Relaxed structures from a DFT study of these cases:
- HfCl4 adsorbed on a full inhibitor layer of (dimethylamino)trimethylsilane (bound by SiMe3(NMe2) + H* → SiC3H9* + C2H7N; 2.5 per nm²) on a disordered RuO2 layer on Ru(0001), with 3.8 OH per nm² (a model of ruthenium's native oxide)
- the reaction O-H* + HfCl4 → O-HfCl3* + HCl at a full inhibitor layer of (dimethylamino)trimethylsilane (bound by SiMe3(NMe2) + H* → SiC3H9* + C2H7N; 2.5 per nm²) on a disordered RuO2 layer on Ru(0001), with 3.8 OH per nm² (a model of ruthenium's native oxide)
- the reaction O-[C3H9Si]* + HfCl4 → O-HfCl3* + [C3H9Si]Cl at a full inhibitor layer of (dimethylamino)trimethylsilane (bound by SiMe3(NMe2) + H* → SiC3H9* + C2H7N; 2.5 per nm²) on a disordered RuO2 layer on Ru(0001), with 3.8 OH per nm² (a model of ruthenium's native oxide)
- HfCl4 adsorbed on a full inhibitor layer of (dimethylamino)trimethylsilane (bound by SiMe3(NMe2) + H* → SiC3H9* + C2H7N; 2.5 per nm²), less one molecule per cell, on a disordered RuO2 layer on Ru(0001), with 3.8 OH per nm² (a model of ruthenium's native oxide)
- the reaction HfCl4 → HfCl3* + Cl* at a full inhibitor layer of (dimethylamino)trimethylsilane (bound by SiMe3(NMe2) + H* → SiC3H9* + C2H7N; 2.5 per nm²), less one molecule per cell, on a disordered RuO2 layer on Ru(0001), with 3.8 OH per nm² (a model of ruthenium's native oxide)

They can include metastable forms and reference structures, such as a clean host or a free molecule. Learned potentials proposed many of the starting structures, and made any amorphous part.

A slab (C9Cl4H30HfO35Ru91Si3, net moment 4.7 μB), relaxed in r2SCAN+rVV10 with the first 25 atoms held:
173
Lattice="13.485 0 0 -6.7425 11.6784 0 0 0 25" pbc="T T F"
Ru 1.348 0.779 6
Ru 4.045 0.779 6
Ru 6.742 0.779 6
Ru 9.439 0.779 6
Ru 12.136 0.779 6
Ru 0 3.114 6
Ru 2.697 3.114 6
Ru 5.394 3.114 6
Ru 8.091 3.114 6
Ru 10.788 3.114 6
Ru -1.349 5.45 6
Ru 1.348 5.45 6
Ru 4.045 5.45 6
Ru 6.742 5.45 6
Ru 9.439 5.45 6
Ru -2.697 7.786 6
Ru 0 7.786 6
Ru 2.697 7.786 6
Ru 5.394 7.786 6
Ru 8.091 7.786 6
Ru -4.046 10.121 6
Ru -1.349 10.121 6
Ru 1.348 10.121 6
Ru 4.045 10.121 6
Ru 6.742 10.121 6
Ru 5.383 1.562 8.037
Ru -1.362 3.89 8.048
Ru 1.339 3.9 8.023
Ru 4.034 3.894 8.04
Ru 9.433 3.883 8.003
Ru -2.677 6.235 8.029
Ru -0.013 6.245 8.025
Ru 1.357 8.566 8.032
Ru 6.745 8.558 8.022
Ru -5.371 10.914 8.037
Ru -2.701 10.896 8.04
Ru 0.003 1.535 8.059
Ru 8.097 1.546 8.061
Ru 10.779 1.546 8.064
Ru 2.668 1.571 8.073
Ru 6.743 3.885 8.056
Ru 2.731 6.235 8.053
Ru 5.409 6.213 8.079
Ru 8.075 6.246 8.057
Ru -4.041 8.547 8.063
Ru -1.36 8.564 8.058
Ru 4.077 8.586 8.071
Ru 0 10.893 8.059
Ru 2.711 10.889 8.097
Ru 5.391 10.914 8.07
Ru 10.735 3.094 10.048
Ru 9.435 5.419 10.024
Ru 1.343 5.531 10.027
Ru 6.682 0.749 10.11
Ru 4.024 0.868 10.104
Ru 5.416 3.086 10.113
Ru 8.073 3.054 10.105
Ru -0.034 3.179 10.055
Ru -1.293 5.426 10.149
Ru 6.772 5.365 10.136
Ru -2.679 7.716 10.14
Ru -0.009 7.802 10.103
Ru 2.771 7.792 10.104
Ru 1.25 10.023 10.15
Ru -3.946 10.061 10.131
Ru -1.304 10.14 10.13
Ru 6.818 10.243 10.056
Ru 1.308 0.829 10.193
Ru 12.156 0.815 10.171
Ru 9.439 0.851 10.194
Ru 2.576 3.154 10.156
Ru 4.098 5.454 10.164
Ru 5.42 7.686 10.178
Ru 8.164 7.779 10.161
Ru 4.245 10.056 10.273
O 2.591 10.776 11.385
O -0.576 4.221 11.75
O 9.45 5.042 11.913
O -2.938 9.903 11.924
O 6.554 0.525 12.023
O 3.958 1.344 11.976
O 8.934 2.15 11.956
O 1.187 6.086 11.998
O 2.162 3.48 12.118
O 5.671 7.386 12.109
O 2.952 7.99 12.078
O 1.232 1.034 12.225
O 11.839 1.157 12.192
O 6.871 4.835 12.239
O 8.361 7.629 12.175
Ru 6.778 8.945 12.239
O 5.034 9.962 12.195
Ru 4.03 3.331 12.3
Ru 6.91 2.422 12.392
O 4.106 5.34 12.387
Ru 6.438 11.387 12.358
Ru -3.952 11.574 12.427
Ru -2.181 5.457 12.616
Ru -0.284 7.517 12.599
Ru 1.655 9.426 12.702
Ru -3.125 8.088 12.845
O -5.493 10.344 12.846
Ru -0.911 10.455 12.818
Ru 0.806 4.554 13.167
Ru 8.239 5.826 13.242
Ru 2.638 6.493 13.271
O 5.384 2.817 13.382
O 10.991 3.71 13.369
Ru 5.76 5.968 13.467
O -1.436 8.668 13.591
O -0.605 5.863 13.692
Ru 12.029 2.099 13.849
Ru 9.313 2.767 13.785
O -3.378 6.407 13.787
O 1.245 7.853 13.807
O 0.644 10.57 13.82
O -2.468 11.34 13.884
H 3.206 11.214 13.996
H 7.727 0.732 14.105
O 0.086 3.018 14.05
O 7.652 1.707 14.186
H 3.64 9.491 14.284
O 12.712 0.239 14.374
O 8.363 4.273 14.413
O 4.283 6.989 14.414
O 2.126 5.075 14.677
O 7.178 6.703 14.673
C 3.488 10.475 14.749
H 5.601 3.776 14.813
Cl -4.182 8.871 14.753
O 10.509 1.949 14.932
H 6.379 8.865 14.926
O 5.741 4.706 15.061
H 1.953 1.183 15.338
H 4.212 6.727 15.345
H 2.701 10.413 15.503
Si 5.154 10.972 15.502
H -5.124 11.137 15.51
Si -2.651 11.658 15.544
H 4.309 2.429 15.601
H 5.92 1.675 15.689
C 2.268 0.262 15.842
C 6.109 9.426 15.824
C 4.882 1.591 16.002
H -0.674 5.962 16.146
H 1.971 7.805 16.134
Hf 7.444 5.246 16.247
H -0.707 10.347 16.221
H -0.5 4.209 16.25
Si 1.73 5.321 16.32
H 5.48 8.758 16.419
H -2.15 9.329 16.363
H 7.027 9.591 16.388
C -1.764 10.336 16.507
C -0.098 5.159 16.606
C 2.273 7.032 16.843
H 2.111 0.415 16.916
Cl 9.544 6.113 16.884
H 2.369 3.028 17.01
C 11.734 0.245 17.091
H 10.966 1.016 17.079
H 4.862 1.683 17.092
H 3.343 7.117 17.051
H 3.741 4.142 17.151
H 12.693 0.713 17.335
Cl 7.656 3.125 17.281
C 2.663 4.042 17.286
H -1.813 10.584 17.571
H -0.272 5.201 17.686
Cl 6.001 6.339 17.775
H 1.769 7.247 17.79
H 4.759 11.221 17.897
H 2.451 4.173 18.352

A slab (C9H30O35Ru91Si3, net moment 3.7 μB), relaxed in r2SCAN+rVV10 with the first 25 atoms held:
168
Lattice="13.485 0 0 -6.7425 11.6784 0 0 0 25" pbc="T T F"
Ru 1.348 0.779 6
Ru 4.045 0.779 6
Ru 6.742 0.779 6
Ru 9.439 0.779 6
Ru 12.136 0.779 6
Ru 0 3.114 6
Ru 2.697 3.114 6
Ru 5.394 3.114 6
Ru 8.091 3.114 6
Ru 10.788 3.114 6
Ru -1.349 5.45 6
Ru 1.348 5.45 6
Ru 4.045 5.45 6
Ru 6.742 5.45 6
Ru 9.439 5.45 6
Ru -2.697 7.786 6
Ru 0 7.786 6
Ru 2.697 7.786 6
Ru 5.394 7.786 6
Ru 8.091 7.786 6
Ru -4.046 10.121 6
Ru -1.349 10.121 6
Ru 1.348 10.121 6
Ru 4.045 10.121 6
Ru 6.742 10.121 6
Ru 5.387 1.56 8.031
Ru 1.337 3.9 8.027
Ru 4.034 3.902 8.041
Ru 9.432 3.879 8.013
Ru -2.679 6.226 8.021
Ru -0.016 6.244 8.034
Ru -4.043 8.544 8.036
Ru -1.344 8.569 8.049
Ru 1.355 8.568 8.039
Ru 6.744 8.561 8.018
Ru -5.376 10.918 8.04
Ru -2.7 10.888 8.038
Ru 0.005 1.539 8.067
Ru 8.097 1.547 8.066
Ru 10.783 1.544 8.074
Ru 2.666 1.566 8.073
Ru -1.359 3.895 8.057
Ru 6.744 3.881 8.06
Ru 2.73 6.237 8.055
Ru 5.41 6.207 8.074
Ru 8.073 6.237 8.052
Ru 4.071 8.589 8.067
Ru 0.003 10.894 8.061
Ru 2.713 10.888 8.103
Ru 5.394 10.913 8.069
Ru 9.439 5.419 10.029
Ru 1.348 5.527 10.033
Ru 6.68 0.754 10.117
Ru 4.034 0.871 10.1
Ru 5.375 3.09 10.107
Ru 8.097 3.058 10.111
Ru 10.744 3.094 10.058
Ru -0.032 3.187 10.078
Ru 2.605 3.172 10.137
Ru 6.776 5.358 10.144
Ru -2.687 7.739 10.083
Ru 5.429 7.693 10.141
Ru -0.012 7.797 10.112
Ru 2.774 7.792 10.106
Ru 8.17 7.778 10.122
Ru -3.995 10.065 10.099
Ru 6.826 10.262 10.07
Ru 1.305 0.834 10.218
Ru 12.161 0.81 10.182
Ru 9.432 0.851 10.197
Ru -1.299 5.444 10.166
Ru 4.102 5.454 10.16
Ru 1.252 10.026 10.159
Ru -1.302 10.122 10.151
Ru 4.26 10.048 10.281
O 2.615 10.774 11.387
O -0.576 4.291 11.762
O -2.714 9.882 11.794
O 8.862 2.172 11.939
O 9.513 5.117 11.944
O 6.562 0.565 12.043
O 3.982 1.302 11.974
O 1.207 6.092 12.01
O 5.701 7.381 12.039
O 2.24 3.467 12.107
O 8.468 7.657 12.117
O 2.995 7.962 12.08
O 11.869 1.077 12.206
Ru 6.83 8.916 12.236
O 5.086 9.936 12.211
O 1.286 1.001 12.26
O 6.891 4.795 12.273
Ru -3.923 11.495 12.331
Ru 4.109 3.253 12.356
O 4.159 5.281 12.416
Ru 6.513 11.347 12.4
Ru 6.842 2.466 12.457
Ru -2.987 8.042 12.627
Ru -2.142 5.514 12.701
Ru -0.252 7.503 12.669
Ru 1.707 9.399 12.696
Ru -0.812 10.442 12.8
O -5.396 10.251 12.923
Ru 0.859 4.556 13.159
Ru 8.26 5.868 13.24
O 11 3.669 13.256
Ru 2.678 6.457 13.269
Ru 5.801 5.978 13.475
O 5.34 2.757 13.561
O -1.419 8.7 13.592
Ru 9.312 2.802 13.746
Ru 12.049 2.084 13.812
O -0.541 5.839 13.787
O -3.386 6.542 13.814
O 1.309 7.84 13.821
O 0.738 10.564 13.827
O -2.461 11.24 13.832
O 0.103 3.008 13.986
H 7.718 0.792 14.141
O 7.646 1.765 14.232
O 8.435 4.3 14.332
O 7.154 7.041 14.313
H 3.899 9.457 14.347
H 3.253 11.125 14.265
O 12.798 0.265 14.416
O 4.307 6.993 14.428
O 2.223 4.962 14.644
O 10.525 1.982 14.895
C 3.69 10.367 14.921
H 6.452 4.187 14.999
O 5.705 4.807 14.974
H 1.669 0.586 15.193
H 2.923 1.833 15.237
H 6.718 8.975 15.249
H 4.259 6.626 15.323
H -4.141 9.191 15.389
Si -2.79 11.277 15.475
Si 5.312 11.026 15.607
C 2.608 0.878 15.673
H 2.965 10.14 15.707
H 5.837 1.098 16.024
H -2.506 8.876 15.98
C -3.339 9.582 16.023
C 6.463 9.649 16.067
H -0.416 11.08 16.127
C 5.516 0.104 16.341
H -0.454 4.395 16.275
Si 1.907 5.146 16.293
H 0.545 7.215 16.293
H 2.251 7.633 16.307
H 0.636 3.026 16.548
H 7.391 10.058 16.471
H 2.397 1.051 16.733
C 1.517 6.923 16.696
C 0.463 4.079 16.777
H 3.771 3.619 16.853
H 6.005 9.037 16.851
H 11.03 1.144 17.034
H -3.716 9.594 17.049
C 11.812 0.394 17.132
H 4.289 5.274 17.081
C 3.439 4.599 17.201
H 5.367 0.117 17.424
H 12.746 0.901 17.39
H 1.482 7.039 17.784
H 0.306 4.174 17.856
H 4.812 11.416 17.969
H 3.22 4.53 18.27
